Relaxed surfaces of KLaCuWO6 (P21/m)

Miller indices refer to the conventional cell with roughly a = 5.5 Å, b = 5.5 Å, c = 8.3 Å, beta = 90.3°. A slab's termination, or an adsorbate's site, needn't be the most stable one. Unless it was free, the lattice is the bulk crystal's, which may come from another functional.

A (001) slab with OH added as an adsorbate (4 Cu, 1 H, 4 K, 4 La, 25 O and 4 W atoms, net moment 1 μB), relaxed in r2SCAN with the first 24 atoms held:
42
Lattice="5.3937 0 0 0 10.8023 0 0 0 24.5237" pbc="T T F"
K 1.348 1.476 6.839
K 1.348 6.877 6.839
O 4.045 1.733 7.027
O 4.045 7.134 7.027
O 0.015 0.019 8.741
O 2.682 0.019 8.741
W 4.045 1.286 8.747
O 0.015 5.421 8.741
O 2.682 5.421 8.741
W 4.045 6.687 8.747
Cu 1.348 4.031 8.997
Cu 1.348 9.433 8.997
O 2.712 2.663 9.315
O 5.379 2.663 9.315
O 2.712 8.064 9.315
O 5.379 8.064 9.315
O 4.045 0.984 10.839
O 4.045 6.385 10.839
La 1.348 1.379 11.028
La 4.045 4.022 10.995
La 1.348 6.78 11.028
La 4.045 9.423 10.995
O 1.348 4.417 11.185
O 1.348 9.818 11.185
O 2.665 2.695 12.618
O 5.385 2.793 12.674
O 2.661 8.073 12.684
O 5.387 8.183 12.723
Cu 4.074 6.782 13.046
Cu 4.058 1.402 13.092
O 2.832 10.68 13.112
O 0.112 0.064 13.231
W 1.381 4.127 13.275
O 2.812 5.31 13.258
O 0.091 5.45 13.333
W 1.38 9.502 13.256
O 3.795 1.639 14.996
H 2.839 1.803 15.009
O 1.422 3.616 14.97
O 1.41 9.161 14.992
K 4.152 4.171 15.385
K 4.112 9.839 15.364

A (001) slab (4 Cu, 4 K, 4 La, 24 O and 4 W atoms), relaxed in r2SCAN with the first 24 atoms held:
40
Lattice="5.3937 0 0 0 10.8023 0 0 0 24.5237" pbc="T T F"
K 1.348 1.476 6.839
K 1.348 6.877 6.839
O 4.045 1.733 7.027
O 4.045 7.134 7.027
O 0.015 0.019 8.741
O 2.682 0.019 8.741
W 4.045 1.286 8.747
O 0.015 5.421 8.741
O 2.682 5.421 8.741
W 4.045 6.687 8.747
Cu 1.348 4.031 8.997
Cu 1.348 9.433 8.997
O 2.712 2.663 9.315
O 5.379 2.663 9.315
O 2.712 8.064 9.315
O 5.379 8.064 9.315
O 4.045 0.984 10.839
O 4.045 6.385 10.839
La 1.348 1.379 11.028
La 4.045 4.022 10.995
La 1.348 6.78 11.028
La 4.045 9.423 10.995
O 1.348 4.417 11.185
O 1.348 9.818 11.185
O 0.003 2.739 12.701
O 2.691 2.732 12.699
O 0.002 8.141 12.702
O 2.691 8.135 12.7
Cu 4.047 1.363 13.026
Cu 4.047 6.763 13.027
W 1.35 4.107 13.273
O 2.717 5.37 13.286
O 5.386 5.379 13.29
W 1.35 9.51 13.273
O 2.717 10.773 13.287
O 5.387 10.783 13.29
O 1.351 3.645 14.989
O 1.351 9.049 14.99
K 4.048 3.908 15.181
K 4.048 9.312 15.181

A (001) slab (4 Cu, 4 K, 4 La, 24 O and 4 W atoms), relaxed in HSE06+D4 with the first 24 atoms held:
40
Lattice="5.3937 0 0 0 10.8023 0 0 0 24.5237" pbc="T T F"
K 1.348 1.476 6.839
K 1.348 6.877 6.839
O 4.045 1.733 7.027
O 4.045 7.134 7.027
O 0.015 0.019 8.741
O 2.682 0.019 8.741
W 4.045 1.286 8.747
O 0.015 5.421 8.741
O 2.682 5.421 8.741
W 4.045 6.687 8.747
Cu 1.348 4.031 8.997
Cu 1.348 9.433 8.997
O 2.712 2.663 9.315
O 5.379 2.663 9.315
O 2.712 8.064 9.315
O 5.379 8.064 9.315
O 4.045 0.984 10.839
O 4.045 6.385 10.839
La 1.348 1.379 11.028
La 4.045 4.022 10.995
La 1.348 6.78 11.028
La 4.045 9.423 10.995
O 1.348 4.417 11.185
O 1.348 9.818 11.185
O 0.009 2.735 12.667
O 2.687 2.735 12.667
O 0.009 8.136 12.667
O 2.687 8.136 12.667
Cu 4.045 1.358 12.989
Cu 4.045 6.759 12.989
W 1.348 4.103 13.237
W 1.348 9.505 13.237
O 2.707 5.364 13.26
O 5.384 5.364 13.26
O 2.707 10.765 13.26
O 5.384 10.765 13.26
O 1.348 3.641 14.946
O 1.348 9.042 14.946
K 4.045 3.955 15.162
K 4.045 9.356 15.162

A (001) slab with OH added as an adsorbate (4 Cu, 1 H, 4 K, 4 La, 25 O and 4 W atoms, net moment 1 μB), relaxed in HSE06+D4 with the first 24 atoms held:
42
Lattice="5.3937 0 0 0 10.8023 0 0 0 24.5237" pbc="T T F"
K 1.348 1.476 6.839
K 1.348 6.877 6.839
O 4.045 1.733 7.027
O 4.045 7.134 7.027
O 0.015 0.019 8.741
O 2.682 0.019 8.741
W 4.045 1.286 8.747
O 0.015 5.421 8.741
O 2.682 5.421 8.741
W 4.045 6.687 8.747
Cu 1.348 4.031 8.997
Cu 1.348 9.433 8.997
O 2.712 2.663 9.315
O 5.379 2.663 9.315
O 2.712 8.064 9.315
O 5.379 8.064 9.315
O 4.045 0.984 10.839
O 4.045 6.385 10.839
La 1.348 1.379 11.028
La 4.045 4.022 10.995
La 1.348 6.78 11.028
La 4.045 9.423 10.995
O 1.348 4.417 11.185
O 1.348 9.818 11.185
O 2.674 8.104 12.581
O 0 8.165 12.629
O 2.663 2.694 12.656
O 0.008 2.762 12.684
Cu 4.063 1.376 13.013
Cu 4.048 6.799 13.036
O 2.783 5.311 13.095
W 1.367 4.101 13.217
O 0.066 5.429 13.187
W 1.371 9.522 13.238
O 2.773 10.719 13.243
O 0.059 0.006 13.304
O 1.395 3.759 14.947
O 3.793 7.052 14.929
H 2.838 7.2 14.944
O 1.41 8.996 14.918
K 4.099 4.467 15.339
K 4.144 9.566 15.365
